Relaxed crystal structures

InAlP2 (I-42d), relaxed in r2SCAN+rVV10:
{"group": "I-42d", "cell": {"a": 5.676, "c": 11.298}, "sites": [["In", "4a", 0, 0, 0], ["Al", "4b", 0, 0, 0.5], ["P", "8d", 0.2772, 0.25, 0.125]]}

InAlP2 (P-4m2), relaxed in r2SCAN+rVV10:
{"group": "P-4m2", "cell": {"a": 4.007, "c": 5.677}, "sites": [["In", "1a", 0, 0, 0], ["Al", "1c", 0.5, 0.5, 0.5], ["P", "2g", 0, 0.5, 0.2724]]}

InAlP2 (P-4m2), relaxed in r2SCAN+rVV10:
{"group": "P-4m2", "cell": {"a": 4.007, "c": 11.37}, "sites": [["In", "2g", 0, 0.5, 0.1345], ["Al", "2g", 0, 0.5, 0.6158], ["P", "1a", 0, 0, 0], ["P", "2f", 0.5, 0.5, 0.2706], ["P", "1d", 0, 0, 0.5]]}

InAlP2 (P-42c), relaxed in r2SCAN+rVV10:
{"group": "P-42c", "cell": {"a": 5.674, "c": 11.312}, "sites": [["In", "2e", 0, 0, 0], ["In", "2b", 0.5, 0, 0.25], ["Al", "2f", 0.5, 0.5, 0], ["Al", "2d", 0, 0.5, 0.25], ["P", "8n", 0.2476, 0.2748, 0.1249]]}

InAlP2 (Pmn21), relaxed in r2SCAN+rVV10:
{"group": "Pmn2_1", "cell": {"a": 4.003, "b": 8.029, "c": 5.668}, "sites": [["In", "2a", 0, 0.1345, 0], ["Al", "2a", 0, 0.6175, -0.0009], ["P", "2a", 0, 0.8627, 0.7713], ["P", "2a", 0, 0.39, 0.7313]]}

InGaP2 (Pmn21), relaxed in r2SCAN+rVV10:
{"group": "Pmn2_1", "cell": {"a": 3.988, "b": 8.024, "c": 5.658}, "sites": [["In", "2a", 0, 0.1346, 0], ["Ga", "2a", 0, 0.6163, -0.0023], ["P", "2a", 0, 0.8622, 0.772], ["P", "2a", 0, 0.3894, 0.7311]]}

InGaP2 (P-4m2), relaxed in r2SCAN+rVV10:
{"group": "P-4m2", "cell": {"a": 3.989, "c": 5.701}, "sites": [["In", "1a", 0, 0, 0], ["Ga", "1c", 0.5, 0.5, 0.5], ["P", "2g", 0, 0.5, 0.2715]]}

MgIn2SiP4 (I-42m), relaxed in r2SCAN+rVV10:
{"group": "I-42m", "cell": {"a": 5.796, "c": 10.97}, "sites": [["Mg", "2a", 0, 0, 0], ["Si", "2b", 0, 0, 0.5], ["In", "4d", 0, 0.5, 0.25], ["P", "8i", 0.2712, 0.2712, 0.1138]]}

InAlP2 (Pmn21), relaxed in r2SCAN:
{"group": "Pmn2_1", "cell": {"a": 4.015, "b": 16.081, "c": 5.688}, "sites": [["In", "2a", 0, 0.065, 0.0022], ["In", "2a", 0, 0.3177, 0], ["Al", "2a", 0, 0.56, -0.0019], ["Al", "2a", 0, 0.8078, 0.0026], ["P", "2a", 0, 0.1909, 0.73], ["P", "2a", 0, 0.446, 0.7316], ["P", "2a", 0, 0.6845, 0.774], ["P", "2a", 0, 0.9294, 0.7707]]}

InAlP2 (P-4m2), relaxed in r2SCAN+rVV10:
{"group": "P-4m2", "cell": {"a": 4.007, "c": 22.729}, "sites": [["In", "2g", 0, 0.5, 0.0673], ["In", "2g", 0, 0.5, 0.3172], ["Al", "2g", 0, 0.5, 0.5579], ["Al", "2g", 0, 0.5, 0.8077], ["P", "1a", 0, 0, 0], ["P", "2f", 0.5, 0.5, 0.1354], ["P", "2e", 0, 0, 0.2491], ["P", "2f", 0.5, 0.5, 0.3852], ["P", "1d", 0, 0, 0.5]]}

In4Al3P7 (I-4m2), relaxed in r2SCAN:
{"group": "I-4m2", "cell": {"a": 4.038, "c": 40.091}, "sites": [["In", "4f", 0, 0.5, 0.0381], ["In", "4f", 0, 0.5, 0.1794], ["Al", "4f", 0, 0.5, 0.8912], ["Al", "2d", 0, 0.5, 0.75], ["P", "2a", 0, 0, 0], ["P", "4e", 0, 0, 0.4234], ["P", "4e", 0, 0, 0.1409], ["P", "4e", 0, 0, 0.2821]]}

In4Al3P7 (Imm2), relaxed in r2SCAN:
{"group": "Imm2", "cell": {"a": 4.037, "b": 28.269, "c": 5.723}, "sites": [["Al", "2a", 0, 0, 0], ["Al", "4d", 0, 0.1405, -0.0004], ["In", "4d", 0, 0.4286, -0.0006], ["In", "4d", 0, 0.2862, -0.001], ["P", "2b", 0, 0.5, 0.727], ["P", "4d", 0, 0.3574, 0.7253], ["P", "4d", 0, 0.0703, 0.7701], ["P", "4d", 0, 0.2094, 0.7653]]}

InAlP2 (I212121), relaxed in r2SCAN:
{"group": "I2_12_12_1", "cell": {"a": 5.684, "b": 5.694, "c": 22.669}, "sites": [["In", "4c", 0, 0.25, 0.0641], ["In", "4c", 0, 0.25, 0.811], ["Al", "4c", 0, 0.25, 0.3136], ["Al", "4c", 0, 0.25, 0.5613], ["P", "4b", 0.25, 0.9807, 0], ["P", "8d", 0.256, 0.5254, 0.1252], ["P", "4a", 0.2186, 0, 0.25]]}

In5Al4P9 (I-4m2), relaxed in r2SCAN+rVV10:
{"group": "I-4m2", "cell": {"a": 4.022, "c": 51.344}, "sites": [["In", "4f", 0, 0.5, 0.0297], ["In", "4f", 0, 0.5, 0.1399], ["In", "2c", 0, 0.5, 0.25], ["Al", "4f", 0, 0.5, 0.9152], ["Al", "4f", 0, 0.5, 0.8051], ["P", "2a", 0, 0, 0], ["P", "4e", 0, 0, 0.4403], ["P", "4e", 0, 0, 0.1099], ["P", "4e", 0, 0, 0.3301], ["P", "4e", 0, 0, 0.22]]}
